Relaxed structures: GeI2 on CdI2

In the stack, the two sheets are strained by up to about 3% to share a cell.

The stack (Cd7Ge7I28), relaxed in r2SCAN+rVV10:
42
Lattice="11.2169 0 0 -5.6085 9.7141 0 0 0 24.7887" pbc="T T F"
I 4.807 0.925 6.996
I 0.802 2.312 6.996
I 8.012 3.701 6.996
I 4.006 5.089 6.996
I -0.001 6.476 6.997
I -4.007 7.864 6.996
I 3.206 9.252 6.996
Cd 0 0 8.726
Cd 7.212 1.388 8.726
Cd 3.205 2.775 8.727
Cd -0.8 4.162 8.729
Cd 6.409 5.552 8.727
Cd 2.404 6.94 8.729
Cd -1.604 8.326 8.728
I 5.604 3.236 10.439
I 2.406 0.456 10.463
I 9.618 1.858 10.457
I 1.6 4.623 10.466
I -2.407 6.017 10.463
I 4.804 7.402 10.466
I 0.809 8.788 10.457
I 9.12 0.625 14.296
I 1.911 2.026 14.292
I 5.923 3.411 14.316
I -1.288 4.791 14.291
I 2.715 6.186 14.288
I 6.724 7.572 14.287
I -0.499 8.96 14.297
Ge 0.305 0.169 16.038
Ge 4.32 1.555 16.04
Ge 8.32 2.942 16.039
Ge 1.111 4.335 16.037
Ge 5.115 5.722 16.039
Ge -2.091 7.111 16.038
Ge 1.915 8.497 16.036
I 6.719 1.095 17.785
I -0.49 2.482 17.785
I 3.516 3.871 17.785
I 7.521 5.258 17.784
I 0.309 6.646 17.786
I 4.316 8.035 17.785
I -2.895 9.421 17.784
